Relaxed structures from a DFT study of Hf in place of Al at the 180° domain wall on (10-10) in wurtzite AlN

They can include metastable forms and reference structures, such as a clean host or a free molecule. Learned potentials proposed many of the starting structures, and made any amorphous part.

The defect with the wall at one place (Al107HfN108, charge +1), relaxed in r2SCAN+rVV10:
216
Lattice="9.6921 0 0 0 9.6836 0 0.0002 1.6141 25.2301" pbc="T T T"
N 2.705 2.331 0.967
Al 4.639 2.332 0.972
N 7.55 2.332 0.966
Al 9.485 2.331 0.971
N 2.705 5.56 0.967
Al 4.639 5.56 0.973
N 7.55 5.56 0.966
Al 9.485 5.56 0.971
N 2.704 8.787 0.968
Al 4.639 8.787 0.973
N 7.55 8.787 0.967
Al 9.485 8.787 0.972
N 0.296 0.718 1.883
Al 2.197 0.718 1.87
N 5.142 0.718 1.886
Al 7.043 0.718 1.87
N 0.296 3.946 1.881
Al 2.197 3.946 1.868
N 5.142 3.946 1.884
Al 7.043 3.946 1.869
N 0.296 7.173 1.884
Al 2.197 7.173 1.87
N 5.142 7.173 1.886
Al 7.043 7.173 1.87
N 2.715 0.718 3.744
Al 4.618 0.718 3.743
N 7.56 0.718 3.744
Al 9.464 0.719 3.739
N 2.716 3.946 3.74
Al 4.619 3.946 3.741
N 7.56 3.946 3.741
Al 9.463 3.946 3.735
N 2.715 7.173 3.744
Al 4.618 7.173 3.743
N 7.56 7.173 3.744
Al 9.464 7.173 3.739
N 0.292 2.335 4.667
Al 2.198 2.334 4.66
N 5.137 2.332 4.674
Al 7.042 2.333 4.662
N 0.292 5.556 4.667
Al 2.198 5.557 4.66
N 5.137 5.559 4.674
Al 7.042 5.558 4.662
N 0.292 8.787 4.668
Al 2.198 8.787 4.661
N 5.137 8.787 4.676
Al 7.043 8.787 4.662
N 2.716 2.336 6.532
Al 4.62 2.335 6.527
N 7.558 2.334 6.535
Al 9.463 2.34 6.514
N 2.716 5.555 6.532
Al 4.62 5.556 6.527
N 7.558 5.557 6.536
Al 9.463 5.551 6.514
N 2.711 8.787 6.537
Al 4.617 8.787 6.528
N 7.56 8.787 6.536
Al 9.466 8.787 6.516
N 0.291 0.73 7.441
Al 2.198 0.726 7.443
Al 7.038 0.719 7.447
N 0.291 7.162 7.441
Al 2.198 7.166 7.443
Al 7.038 7.172 7.447
N 5.136 0.719 7.467
N 0.289 3.946 7.468
Al 2.197 3.946 7.457
N 5.135 3.946 7.472
Al 7.04 3.946 7.459
N 5.136 7.173 7.467
N 2.719 0.733 9.32
Al 4.621 0.734 9.318
N 7.553 0.715 9.33
Al 9.458 0.748 9.27
N 2.708 3.946 9.335
Al 4.617 3.946 9.325
N 7.562 3.946 9.335
Al 9.466 3.946 9.322
Al 9.458 7.144 9.27
N 2.719 7.159 9.32
Al 4.621 7.157 9.318
N 7.553 7.176 9.33
N 0.325 8.787 10.122
Al 2.244 8.787 10.186
Al 7.004 8.787 10.227
N 0.285 2.325 10.273
Al 2.194 2.336 10.259
N 5.137 2.335 10.268
Al 7.038 2.336 10.255
N 0.285 5.566 10.273
Al 2.194 5.555 10.258
N 5.137 5.557 10.268
Al 7.038 5.556 10.255
N 5.1 8.787 10.273
N 2.724 2.348 12.128
Al 4.62 2.349 12.13
N 7.554 2.328 12.133
Al 9.456 2.379 12.143
N 2.724 5.544 12.128
Al 4.62 5.543 12.13
Al 9.456 5.512 12.143
N 7.554 5.563 12.133
N 2.612 8.787 12.136
Al 4.575 8.787 12.137
N 7.529 8.788 12.132
Hf 9.601 8.787 12.143
N 0.322 0.841 13.134
N 0.28 3.946 13.064
Al 2.217 3.946 13.059
N 5.128 3.946 13.059
Al 7.054 3.946 13.059
N 0.322 7.051 13.134
Al 2.283 7.115 13.1
N 5.075 7.178 13.058
Al 7.009 7.15 13.061
N 5.075 10.397 13.058
Al 7.009 10.425 13.061
Al 2.283 10.46 13.1
Al 0.378 3.946 15.012
N 2.313 3.946 14.99
Al 5.231 3.946 15.005
N 7.166 3.946 14.984
N 2.341 7.169 15.016
Al 5.209 7.172 15.018
N 7.146 7.171 14.976
N 2.341 10.406 15.016
Al 5.209 10.403 15.018
N 7.146 10.404 14.976
Al 0.413 7.144 15.064
Al 0.413 10.431 15.064
Al 2.833 2.347 15.929
N 4.729 2.338 15.916
Al 7.664 2.333 15.909
N 9.568 2.342 15.933
Al 2.833 5.545 15.929
N 9.568 5.55 15.933
N 4.729 5.553 15.916
Al 7.664 5.558 15.909
Al 2.835 8.788 15.934
N 4.729 8.787 15.92
Al 7.663 8.787 15.897
N 9.575 8.787 15.901
Al 0.401 2.338 17.802
N 2.306 2.335 17.779
Al 5.25 2.333 17.791
N 7.152 2.332 17.769
Al 0.401 5.553 17.802
N 2.306 5.556 17.779
Al 5.25 5.558 17.791
N 7.152 5.56 17.769
Al 0.398 8.787 17.795
N 2.302 8.787 17.778
Al 5.254 8.787 17.791
N 7.158 8.787 17.762
Al 2.825 3.946 18.718
N 4.73 3.946 18.706
Al 7.666 3.946 18.71
N 9.572 3.946 18.715
Al 2.823 7.173 18.713
N 4.729 7.174 18.703
Al 7.668 7.173 18.706
N 9.574 7.173 18.704
Al 2.823 10.403 18.713
N 4.729 10.401 18.703
Al 7.668 10.402 18.706
N 9.574 10.402 18.704
Al 0.398 3.946 20.582
N 2.304 3.946 20.57
Al 5.245 3.946 20.577
N 7.15 3.946 20.565
Al 0.398 7.174 20.577
N 2.304 7.173 20.566
Al 5.245 7.174 20.575
N 7.151 7.174 20.562
Al 0.398 10.401 20.577
N 2.304 10.402 20.566
Al 5.245 10.402 20.575
N 7.151 10.401 20.562
Al 2.824 2.331 21.497
N 4.728 2.331 21.496
Al 7.669 2.331 21.494
N 9.573 2.331 21.497
Al 2.824 5.56 21.497
N 4.728 5.56 21.496
Al 7.669 5.56 21.494
N 9.573 5.561 21.497
Al 2.824 8.788 21.495
N 4.728 8.788 21.495
Al 7.67 8.788 21.493
N 9.573 8.788 21.495
Al 0.399 2.331 23.367
N 2.3 2.331 23.354
Al 5.245 2.331 23.367
N 7.146 2.331 23.352
Al 0.399 5.56 23.367
N 2.3 5.56 23.354
Al 5.245 5.56 23.367
N 7.146 5.56 23.352
Al 0.399 8.788 23.367
N 2.3 8.788 23.353
Al 5.245 8.788 23.366
N 7.146 8.788 23.352
Al 2.803 3.946 24.264
N 4.738 3.946 24.271
Al 7.649 3.946 24.263
N 9.583 3.946 24.27
Al 2.803 7.174 24.264
N 4.738 7.174 24.271
Al 7.649 7.174 24.263
N 9.583 7.174 24.27
Al 2.803 10.401 24.265
N 4.738 10.401 24.272
Al 7.649 10.401 24.264
N 9.583 10.401 24.271

The defect with the wall at one place (Al107HfN108, charge +1), relaxed in r2SCAN+rVV10:
216
Lattice="9.6921 0 0 0 9.6836 0 0.0002 1.6141 25.2301" pbc="T T T"
N 2.705 2.331 0.967
Al 4.64 2.332 0.973
N 7.55 2.331 0.967
Al 9.485 2.331 0.971
N 2.705 5.56 0.967
Al 4.639 5.56 0.973
N 7.55 5.56 0.967
Al 9.485 5.56 0.971
N 2.705 8.787 0.968
Al 4.64 8.787 0.974
N 7.55 8.787 0.968
Al 9.485 8.787 0.972
N 0.296 0.718 1.884
Al 2.198 0.718 1.87
N 5.142 0.718 1.886
Al 7.043 0.718 1.871
N 0.297 3.946 1.881
Al 2.198 3.946 1.868
N 5.142 3.946 1.885
Al 7.043 3.946 1.869
N 0.296 7.173 1.884
Al 2.198 7.173 1.87
N 5.142 7.173 1.886
Al 7.043 7.173 1.871
N 2.716 0.718 3.744
Al 4.619 0.718 3.743
N 7.561 0.718 3.744
Al 9.465 0.719 3.74
N 2.717 3.946 3.741
Al 4.62 3.946 3.741
N 7.561 3.946 3.742
Al 9.465 3.946 3.735
N 2.715 7.173 3.744
Al 4.619 7.173 3.743
N 7.561 7.173 3.745
Al 9.465 7.173 3.74
N 0.293 2.335 4.667
Al 2.2 2.334 4.661
N 5.139 2.332 4.675
Al 7.044 2.333 4.663
N 0.293 5.556 4.667
Al 2.2 5.557 4.661
N 5.139 5.559 4.675
Al 7.044 5.558 4.663
N 0.293 8.787 4.669
Al 2.199 8.787 4.661
N 5.138 8.787 4.676
Al 7.044 8.787 4.663
N 2.717 2.336 6.533
Al 4.622 2.335 6.527
N 7.56 2.334 6.537
Al 9.465 2.341 6.514
N 2.717 5.555 6.533
Al 4.622 5.556 6.527
N 7.56 5.557 6.537
Al 9.465 5.551 6.514
N 2.713 8.787 6.537
Al 4.619 8.787 6.528
N 7.562 8.787 6.537
Al 9.467 8.787 6.516
N 0.293 0.73 7.441
Al 2.2 0.726 7.444
Al 7.04 0.719 7.449
N 0.293 7.161 7.441
Al 2.2 7.166 7.443
Al 7.04 7.172 7.449
N 5.137 0.718 7.468
N 0.291 3.946 7.469
Al 2.199 3.946 7.458
N 5.137 3.946 7.473
Al 7.042 3.946 7.461
N 5.138 7.173 7.468
N 2.722 0.733 9.32
Al 4.623 0.734 9.318
N 7.555 0.715 9.332
Al 9.459 0.749 9.268
N 2.71 3.946 9.335
Al 4.619 3.946 9.325
N 7.564 3.946 9.338
Al 9.468 3.946 9.322
Al 9.459 7.143 9.268
N 2.722 7.158 9.319
Al 4.623 7.157 9.317
N 7.555 7.176 9.332
N 0.329 8.788 10.118
Al 2.249 8.787 10.187
Al 7.009 8.787 10.233
N 0.287 2.325 10.274
Al 2.199 2.336 10.261
N 5.139 2.335 10.268
Al 7.041 2.336 10.262
N 0.287 5.566 10.274
Al 2.199 5.555 10.261
N 5.139 5.557 10.268
Al 7.042 5.556 10.262
N 5.103 8.787 10.275
N 2.723 2.346 12.13
Al 4.625 2.345 12.127
N 7.553 2.33 12.139
Al 9.458 2.381 12.139
N 2.723 5.545 12.13
Al 4.625 5.546 12.127
Al 9.458 5.511 12.139
N 7.553 5.561 12.139
N 2.606 8.787 12.135
Al 4.581 8.787 12.135
N 7.539 8.788 12.135
Hf 9.608 8.787 12.135
N 0.33 0.841 13.149
N 0.293 3.946 13.08
Al 2.2 3.946 13.075
N 5.136 3.946 13.073
Al 7.034 3.946 13.079
N 0.33 7.05 13.149
Al 2.249 7.111 13.109
Al 7.006 7.15 13.085
N 5.102 7.179 13.068
N 5.102 10.396 13.068
Al 7.006 10.425 13.085
Al 2.249 10.464 13.109
N 2.714 3.946 14.936
N 7.565 3.946 14.933
N 7.558 7.17 14.931
N 7.558 10.406 14.931
Al 4.617 3.946 14.951
Al 9.466 3.946 14.964
Al 9.458 7.142 15.01
N 2.724 7.168 14.955
Al 4.622 7.172 14.969
N 2.724 10.407 14.955
Al 4.622 10.403 14.969
Al 9.458 10.434 15.01
N 0.281 2.346 15.886
Al 2.218 2.34 15.875
N 5.126 2.335 15.857
Al 7.056 2.34 15.863
N 0.281 5.545 15.886
Al 2.218 5.551 15.875
N 5.126 5.556 15.857
Al 7.056 5.551 15.863
N 0.277 8.788 15.852
Al 2.217 8.788 15.866
N 5.129 8.788 15.857
Al 7.059 8.787 15.86
Al 0.384 2.338 17.821
N 2.319 2.334 17.794
Al 5.225 2.333 17.805
N 7.16 2.333 17.784
Al 0.384 5.554 17.821
N 2.319 5.557 17.795
Al 5.225 5.559 17.805
N 7.16 5.559 17.784
Al 0.38 8.788 17.811
N 2.313 8.788 17.785
Al 5.229 8.788 17.805
N 7.165 8.788 17.781
Al 2.826 3.946 18.711
N 4.726 3.946 18.707
Al 7.666 3.946 18.705
N 9.567 3.946 18.719
Al 2.823 7.174 18.705
N 4.724 7.175 18.704
Al 7.667 7.173 18.702
N 9.569 7.173 18.707
Al 2.823 10.401 18.705
N 4.724 10.4 18.704
Al 7.667 10.403 18.702
N 9.569 10.402 18.707
Al 0.4 3.946 20.586
N 2.304 3.946 20.568
Al 5.246 3.946 20.58
N 7.149 3.946 20.565
Al 0.399 7.174 20.581
N 2.304 7.174 20.564
Al 5.246 7.174 20.578
N 7.15 7.174 20.562
Al 0.399 10.401 20.581
N 2.304 10.401 20.564
Al 5.246 10.401 20.578
N 7.15 10.402 20.561
Al 2.823 2.331 21.494
N 4.727 2.331 21.495
Al 7.668 2.332 21.493
N 9.572 2.331 21.497
Al 2.823 5.561 21.494
N 4.727 5.561 21.495
Al 7.668 5.56 21.493
N 9.573 5.561 21.497
Al 2.823 8.788 21.493
N 4.727 8.788 21.494
Al 7.668 8.788 21.492
N 9.572 8.788 21.496
Al 0.399 2.331 23.368
N 2.3 2.331 23.354
Al 5.245 2.332 23.367
N 7.146 2.332 23.352
Al 0.399 5.56 23.368
N 2.3 5.56 23.354
Al 5.245 5.56 23.367
N 7.146 5.56 23.353
Al 0.399 8.788 23.367
N 2.3 8.788 23.353
Al 5.245 8.788 23.366
N 7.146 8.788 23.352
Al 2.803 3.946 24.264
N 4.738 3.946 24.271
Al 7.648 3.946 24.263
N 9.584 3.946 24.27
Al 2.803 7.174 24.264
N 4.738 7.174 24.271
Al 7.649 7.174 24.263
N 9.584 7.174 24.271
Al 2.803 10.401 24.264
N 4.738 10.401 24.272
Al 7.649 10.401 24.264
N 9.584 10.401 24.272
